Relaxed structures: SrCu2O4

In SrCu2O4, every Sr atom was replaced by Mg, Ca or Ba. Each began in the structure of SrCu2O4, and the atoms and the lattice relaxed within its symmetry.

SrCu2O4 (I41/a), relaxed in r2SCAN (our DFT code):
{"group": "I4_1/a", "origin": 2, "cell": {"a": 5.953, "c": 9.464}, "sites": [["Cu", "8c", 0, 0, 0], ["O", "16f", 0.1426, 0.0103, 0.8283], ["Sr", "4b", 0, 0.25, 0.625]]}

SrCu2O4 (I41/a), relaxed in PBEsol (our DFT code):
{"group": "I4_1/a", "origin": 2, "cell": {"a": 5.931, "c": 9.441}, "sites": [["Cu", "8c", 0, 0, 0], ["O", "16f", 0.1437, 0.0117, 0.8279], ["Sr", "4b", 0, 0.25, 0.625]]}

SrCu2O4 (I41/a), relaxed in r2SCAN+D3(BJ) (our DFT code):
{"group": "I4_1/a", "origin": 2, "cell": {"a": 5.919, "c": 9.451}, "sites": [["Cu", "8c", 0, 0, 0], ["O", "16f", 0.1418, 0.0113, 0.828], ["Sr", "4b", 0, 0.25, 0.625]]}

SrCu2O4 (I41/a), relaxed in AM05 (SIESTA):
{"group": "I4_1/a", "origin": 2, "cell": {"a": 5.95, "c": 9.505}, "sites": [["Cu", "8c", 0, 0, 0], ["O", "16f", 0.1428, 0.013, 0.8274], ["Sr", "4b", 0, 0.25, 0.625]]}

MgCu2O4 (I41/a), relaxed in r2SCAN (our DFT code):
{"group": "I4_1/a", "origin": 2, "cell": {"a": 5.368, "c": 9.313}, "sites": [["Cu", "8c", 0, 0, 0], ["Mg", "4b", 0, 0.25, 0.625], ["O", "16f", 0.1569, 0.0468, 0.8272]]}

MgCu2O4 (I41/a), relaxed in PBEsol (our DFT code):
{"group": "I4_1/a", "origin": 2, "cell": {"a": 5.372, "c": 9.289}, "sites": [["Cu", "8c", 0, 0, 0], ["Mg", "4b", 0, 0.25, 0.625], ["O", "16f", 0.1568, 0.0477, 0.8266]]}

MgCu2O4 (I41/a), relaxed in r2SCAN+D3(BJ) (our DFT code):
{"group": "I4_1/a", "origin": 2, "cell": {"a": 5.34, "c": 9.28}, "sites": [["Cu", "8c", 0, 0, 0], ["Mg", "4b", 0, 0.25, 0.625], ["O", "16f", 0.1561, 0.048, 0.8268]]}

MgCu2O4 (I41/a), relaxed in AM05 (SIESTA):
{"group": "I4_1/a", "origin": 2, "cell": {"a": 5.389, "c": 9.319}, "sites": [["Cu", "8c", 0, 0, 0], ["Mg", "4b", 0, 0.25, 0.625], ["O", "16f", 0.1533, 0.0497, 0.8248]]}

CaCu2O4 (I41/a), relaxed in r2SCAN (our DFT code):
{"group": "I4_1/a", "origin": 2, "cell": {"a": 5.705, "c": 9.392}, "sites": [["Ca", "4b", 0, 0.25, 0.625], ["Cu", "8c", 0, 0, 0], ["O", "16f", 0.1423, 0.0247, 0.8257]]}

CaCu2O4 (I41/a), relaxed in PBEsol (our DFT code):
{"group": "I4_1/a", "origin": 2, "cell": {"a": 5.689, "c": 9.374}, "sites": [["Ca", "4b", 0, 0.25, 0.625], ["Cu", "8c", 0, 0, 0], ["O", "16f", 0.1438, 0.0261, 0.8256]]}

CaCu2O4 (I41/a), relaxed in r2SCAN+D3(BJ) (our DFT code):
{"group": "I4_1/a", "origin": 2, "cell": {"a": 5.67, "c": 9.376}, "sites": [["Ca", "4b", 0, 0.25, 0.625], ["Cu", "8c", 0, 0, 0], ["O", "16f", 0.1417, 0.0258, 0.8255]]}

CaCu2O4 (I41/a), relaxed in AM05 (SIESTA):
{"group": "I4_1/a", "origin": 2, "cell": {"a": 5.698, "c": 9.431}, "sites": [["Ca", "4b", 0, 0.25, 0.625], ["Cu", "8c", 0, 0, 0], ["O", "16f", 0.1426, 0.028, 0.8249]]}

BaCu2O4 (I41/a), relaxed in PBEsol (our DFT code):
{"group": "I4_1/a", "origin": 2, "cell": {"a": 6.229, "c": 9.436}, "sites": [["Ba", "4b", 0, 0.25, 0.625], ["Cu", "8c", 0, 0, 0], ["O", "16f", 0.1466, 0.4964, 0.1689]]}

BaCu2O4 (I41/a), relaxed in r2SCAN+D3(BJ) (our DFT code):
{"group": "I4_1/a", "origin": 2, "cell": {"a": 6.237, "c": 9.444}, "sites": [["Ba", "4b", 0, 0.25, 0.625], ["Cu", "8c", 0, 0, 0], ["O", "16f", 0.1454, 0.495, 0.1685]]}

BaCu2O4 (I41/a), relaxed in AM05 (SIESTA):
{"group": "I4_1/a", "origin": 2, "cell": {"a": 6.25, "c": 9.513}, "sites": [["Ba", "4b", 0, 0.25, 0.625], ["Cu", "8c", 0, 0, 0], ["O", "16f", 0.1457, 0.4978, 0.1695]]}

CaCu2O4 (I41/a), held on the lattice of SrCu2O4, relaxed in r2SCAN (our DFT code):
{"group": "I4_1/a", "origin": 2, "cell": {"a": 5.954, "c": 9.464}, "sites": [["Ca", "4b", 0, 0.25, 0.625], ["Cu", "8c", 0, 0, 0], ["O", "16f", 0.1452, 0.0165, 0.8266]]}

CaCu2O4 (I41/a), held on the lattice of SrCu2O4, relaxed in PBEsol (our DFT code):
{"group": "I4_1/a", "origin": 2, "cell": {"a": 5.931, "c": 9.441}, "sites": [["Ca", "4b", 0, 0.25, 0.625], ["Cu", "8c", 0, 0, 0], ["O", "16f", 0.1474, 0.0179, 0.8267]]}

CaCu2O4 (I41/a), held on the lattice of SrCu2O4, relaxed in r2SCAN+D3(BJ) (our DFT code):
{"group": "I4_1/a", "origin": 2, "cell": {"a": 5.919, "c": 9.451}, "sites": [["Ca", "4b", 0, 0.25, 0.625], ["Cu", "8c", 0, 0, 0], ["O", "16f", 0.1449, 0.0177, 0.8265]]}

CaCu2O4 (I41/a), held on the lattice of SrCu2O4, relaxed in AM05 (SIESTA):
{"group": "I4_1/a", "origin": 2, "cell": {"a": 5.951, "c": 9.505}, "sites": [["Ca", "4b", 0, 0.25, 0.625], ["Cu", "8c", 0, 0, 0], ["O", "16f", 0.1468, 0.0197, 0.8261]]}
